Relaxed structures from a DFT study of cyclo[CH(SiH2)CHCHCHCH] adsorbed on Ni-terminated δ-Ni2Si(100) (axes b < a < c)

They can include metastable forms and reference structures, such as a clean host or a free molecule. Learned potentials proposed many of the starting structures, and made any amorphous part.

A slab (C5H7Ni48Si25), relaxed in rev-vdW-DF2 with the first 32 atoms held:
85
Lattice="10.2355 0 0 -0.551 10.2207 0 0 0 22.5" pbc="T T F"
Ni 0.311 1.679 6
Ni 7.85 4.234 6
Ni 5.154 6.789 6
Ni 2.457 9.344 6
Ni 4.737 0.949 6.646
Ni 2.041 3.504 6.646
Ni 9.58 6.059 6.646
Ni 6.883 8.614 6.646
Si 9.008 0.055 6.872
Si 6.311 2.61 6.872
Si 3.615 5.165 6.872
Si 0.918 7.72 6.872
Si 2.542 1.332 7.232
Si -0.155 3.887 7.232
Si 7.384 6.443 7.232
Si 4.687 8.998 7.232
Ni 8.507 2.226 7.459
Ni 5.81 4.782 7.459
Ni 3.114 7.337 7.459
Ni 0.417 9.892 7.459
Ni 6.777 0.401 8.104
Ni 4.081 2.956 8.104
Ni 1.384 5.511 8.104
Ni 8.923 8.067 8.104
Ni 0.762 2.154 8.508
Ni 8.3 4.709 8.508
Ni 5.604 7.264 8.508
Ni 2.907 9.819 8.508
Ni 9.268 0.329 9.154
Ni 6.571 2.884 9.154
Ni 3.874 5.439 9.154
Ni 1.178 7.994 9.154
Si 4.986 1.229 9.342
Si 9.849 6.323 9.318
Si 7.138 8.884 9.304
Si 2.299 3.77 9.36
Si 8.752 2.489 9.717
Si 6.047 5.028 9.787
Si 3.357 7.588 9.788
Si 0.649 10.147 9.771
Ni 0.085 4.131 9.938
Ni 7.63 6.691 9.905
Ni 4.937 9.265 9.931
Ni 2.767 1.573 9.965
Ni 4.471 3.426 10.517
Ni 1.83 5.94 10.523
Ni 7.232 0.935 10.635
Ni 9.377 8.502 10.562
Ni 5.223 6.858 11.04
Ni 0.235 1.693 11.065
Ni 7.888 4.167 11.076
Ni 2.449 9.375 11.06
Ni 9.542 6.025 11.536
Ni 6.891 8.607 11.533
Ni 4.731 0.894 11.573
Ni 1.995 3.443 11.596
Si 8.953 0.029 12.002
Si 6.255 2.566 12.069
Si 0.878 7.645 12.143
Ni 5.767 4.773 12.204
Si 7.373 6.414 12.23
Ni 3.118 7.291 12.215
Si 2.522 1.284 12.316
Si -0.182 3.866 12.255
Si 3.525 5.065 12.294
Si 4.7 8.978 12.267
Ni 0.37 9.867 12.352
Ni 8.511 2.229 12.682
Ni 4.066 2.897 12.855
Ni 1.332 5.485 12.867
Ni 6.794 0.344 13.026
Ni 8.913 8.001 12.951
Si -0.478 9.506 14.432
C 7.736 2.439 14.649
H 8.887 8.081 14.562
C 9.053 1.948 14.731
H 7.444 3.488 14.711
C 6.797 1.32 14.85
H 9.926 2.573 14.922
C 7.545 0.139 15.011
H 5.745 1.455 15.103
C 9.013 0.499 15.162
H 6.595 9.425 15.405
H 0.552 9.261 15.497
H 9.237 0.485 16.253

A slab (C5H7Ni48Si25), relaxed in rev-vdW-DF2 with the first 32 atoms held:
85
Lattice="10.2355 0 0 -0.551 10.2207 0 0 0 22.5" pbc="T T F"
Ni 0.311 1.679 6
Ni 7.85 4.234 6
Ni 5.154 6.789 6
Ni 2.457 9.344 6
Ni 4.737 0.949 6.646
Ni 2.041 3.504 6.646
Ni 9.58 6.059 6.646
Ni 6.883 8.614 6.646
Si 9.008 0.055 6.872
Si 6.311 2.61 6.872
Si 3.615 5.165 6.872
Si 0.918 7.72 6.872
Si 2.542 1.332 7.232
Si -0.155 3.887 7.232
Si 7.384 6.443 7.232
Si 4.687 8.998 7.232
Ni 8.507 2.226 7.459
Ni 5.81 4.782 7.459
Ni 3.114 7.337 7.459
Ni 0.417 9.892 7.459
Ni 6.777 0.401 8.104
Ni 4.081 2.956 8.104
Ni 1.384 5.511 8.104
Ni 8.923 8.067 8.104
Ni 0.762 2.154 8.508
Ni 8.3 4.709 8.508
Ni 5.604 7.264 8.508
Ni 2.907 9.819 8.508
Ni 9.268 0.329 9.154
Ni 6.571 2.884 9.154
Ni 3.874 5.439 9.154
Ni 1.178 7.994 9.154
Si 4.996 1.222 9.346
Si 2.316 3.773 9.326
Si 9.841 6.335 9.257
Si 7.137 8.904 9.327
Si 8.752 2.491 9.725
Si 6.062 5.041 9.726
Si 3.354 7.562 9.8
Si 0.629 10.145 9.801
Ni 2.779 1.586 9.931
Ni 0.094 4.126 9.877
Ni 7.609 6.703 9.877
Ni 4.929 9.248 9.932
Ni 7.296 0.91 10.597
Ni 4.561 3.501 10.596
Ni 1.812 5.907 10.576
Ni 9.295 8.516 10.576
Ni 2.458 9.345 11.038
Ni 0.201 1.69 11.119
Ni 7.796 4.176 11.103
Ni 5.172 6.683 11.117
Ni 9.512 5.987 11.422
Ni 4.654 0.861 11.558
Ni 2.04 3.476 11.554
Ni 6.857 8.614 11.555
Si 6.175 2.467 12.048
Si 0.838 7.634 12.017
Si -0.114 3.826 12.15
Si 7.321 6.482 12.15
Si 2.475 1.298 12.258
Si 3.537 5.071 12.301
Ni 3.062 7.282 12.251
Si 4.658 8.929 12.258
Ni 0.366 9.838 12.251
Si 8.368 10.194 12.303
Ni 5.837 4.73 12.648
Ni 8.452 2.252 12.651
Ni 6.686 0.351 12.894
Ni 4.034 2.862 12.893
Ni 1.227 5.514 12.977
Ni 8.937 7.91 12.978
Si 7.842 4.228 13.562
H 8.065 2.645 14.169
H 6.248 4.367 14.166
C 0.149 5.16 14.73
C 8.646 6.818 14.731
C 8.869 5.311 14.781
C 0.741 6.445 14.795
C -0.333 7.469 14.795
H 0.618 4.261 15.137
H 7.728 7.245 15.14
H 1.726 6.655 15.213
H -0.169 8.464 15.211
H 8.53 4.955 15.777

A slab (C5H7Ni48Si25), relaxed in rev-vdW-DF2 with the first 32 atoms held:
85
Lattice="10.2355 0 0 -0.551 10.2207 0 0 0 22.5" pbc="T T F"
Ni 0.311 1.679 6
Ni 7.85 4.234 6
Ni 5.154 6.789 6
Ni 2.457 9.344 6
Ni 4.737 0.949 6.646
Ni 2.041 3.504 6.646
Ni 9.58 6.059 6.646
Ni 6.883 8.614 6.646
Si 9.008 0.055 6.872
Si 6.311 2.61 6.872
Si 3.615 5.165 6.872
Si 0.918 7.72 6.872
Si 2.542 1.332 7.232
Si -0.155 3.887 7.232
Si 7.384 6.443 7.232
Si 4.687 8.998 7.232
Ni 8.507 2.226 7.459
Ni 5.81 4.782 7.459
Ni 3.114 7.337 7.459
Ni 0.417 9.892 7.459
Ni 6.777 0.401 8.104
Ni 4.081 2.956 8.104
Ni 1.384 5.511 8.104
Ni 8.923 8.067 8.104
Ni 0.762 2.154 8.508
Ni 8.3 4.709 8.508
Ni 5.604 7.264 8.508
Ni 2.907 9.819 8.508
Ni 9.268 0.329 9.154
Ni 6.571 2.884 9.154
Ni 3.874 5.439 9.154
Ni 1.178 7.994 9.154
Si 5.007 1.223 9.35
Si 2.308 3.786 9.32
Si 9.839 6.343 9.35
Si 7.137 8.882 9.325
Si 8.76 2.497 9.705
Si 0.673 10.159 9.705
Si 6.053 5.012 9.803
Si 3.33 7.592 9.803
Ni 2.789 1.584 9.911
Ni 0.083 4.148 9.911
Ni 7.63 6.691 9.937
Ni 4.923 9.256 9.937
Ni 7.237 0.975 10.59
Ni 4.501 3.382 10.579
Ni 1.787 5.954 10.579
Ni 9.471 8.556 10.59
Ni 0.248 1.613 11.011
Ni 5.169 6.805 11.047
Ni 7.864 4.1 11.121
Ni 2.323 9.351 11.12
Ni 1.934 3.392 11.539
Ni 6.831 8.559 11.542
Ni 4.724 0.913 11.587
Ni 9.544 6.044 11.587
Si 8.386 10.201 11.926
Si 3.557 5.104 12.036
Si 2.525 1.225 12.186
Si 9.974 3.865 12.187
Si 6.281 2.513 12.282
Ni 5.777 4.731 12.257
Si 7.359 6.405 12.268
Ni 3.065 7.301 12.257
Si 0.823 7.684 12.282
Si 4.651 8.971 12.268
Ni 8.593 2.13 12.724
Ni 0.316 9.972 12.723
Ni 6.783 0.313 12.897
Ni 8.835 8.068 12.897
Ni 3.981 2.895 12.963
Ni 1.329 5.409 12.963
Si 1.966 3.425 13.872
C 10.011 0.026 14.505
C 8.926 1.054 14.505
H 3.477 3.215 14.511
H 1.675 4.923 14.511
C 1.037 0.698 14.565
C 9.529 2.35 14.565
C 0.795 2.188 14.776
H 1.919 0.234 15.016
H 7.959 0.825 14.972
H 9.018 3.205 15.016
H 9.283 9.269 14.971
H 0.983 2.387 15.854

A slab (C5H7Ni48Si25), relaxed in rev-vdW-DF2 with the first 32 atoms held:
85
Lattice="10.2355 0 0 -0.551 10.2207 0 0 0 22.5" pbc="T T F"
Ni 0.311 1.679 6
Ni 7.85 4.234 6
Ni 5.154 6.789 6
Ni 2.457 9.344 6
Ni 4.737 0.949 6.646
Ni 2.041 3.504 6.646
Ni 9.58 6.059 6.646
Ni 6.883 8.614 6.646
Si 9.008 0.055 6.872
Si 6.311 2.61 6.872
Si 3.615 5.165 6.872
Si 0.918 7.72 6.872
Si 2.542 1.332 7.232
Si -0.155 3.887 7.232
Si 7.384 6.443 7.232
Si 4.687 8.998 7.232
Ni 8.507 2.226 7.459
Ni 5.81 4.782 7.459
Ni 3.114 7.337 7.459
Ni 0.417 9.892 7.459
Ni 6.777 0.401 8.104
Ni 4.081 2.956 8.104
Ni 1.384 5.511 8.104
Ni 8.923 8.067 8.104
Ni 0.762 2.154 8.508
Ni 8.3 4.709 8.508
Ni 5.604 7.264 8.508
Ni 2.907 9.819 8.508
Ni 9.268 0.329 9.154
Ni 6.571 2.884 9.154
Ni 3.874 5.439 9.154
Ni 1.178 7.994 9.154
Si 4.997 1.233 9.35
Si 2.295 3.772 9.326
Si 9.85 6.334 9.35
Si 7.15 8.896 9.32
Si 6.067 5.049 9.706
Si 3.367 7.607 9.704
Si 8.725 2.482 9.802
Si 0.661 10.122 9.803
Ni 2.788 1.581 9.936
Ni 0.082 4.147 9.936
Ni 7.632 6.694 9.911
Ni 4.926 9.258 9.912
Ni 7.181 0.844 10.579
Ni 4.629 3.447 10.59
Ni 1.846 6.086 10.592
Ni 9.344 8.493 10.578
Ni 0.328 1.696 11.047
Ni 5.09 6.723 11.012
Ni 7.719 4.242 11.119
Ni 2.473 9.207 11.123
Ni 1.991 3.45 11.542
Ni 6.779 8.502 11.54
Ni 4.703 0.933 11.586
Ni 9.57 6.024 11.586
Si 3.546 5.091 11.932
Si 8.401 10.215 12.034
Si 7.372 6.336 12.187
Si 4.583 8.975 12.189
Si 2.518 1.295 12.268
Ni 8.46 2.191 12.256
Si 6.218 2.574 12.28
Si -0.189 3.861 12.268
Si 0.893 7.624 12.284
Ni 0.385 9.842 12.256
Ni 5.714 4.862 12.721
Ni 3.205 7.24 12.731
Ni 3.995 2.957 12.896
Ni 1.391 5.423 12.897
Ni 6.725 0.301 12.962
Ni 8.83 8.008 12.961
Si 6.818 8.541 13.872
C 4.636 5.138 14.508
C 3.55 6.165 14.514
H 8.33 8.332 14.508
H 6.524 10.038 14.509
C 5.897 5.812 14.563
C 4.15 7.461 14.572
C 5.652 7.301 14.777
H 4.463 4.159 14.975
H 6.781 5.348 15.008
H 2.583 5.932 14.981
H 3.639 8.315 15.024
H 5.845 7.498 15.855
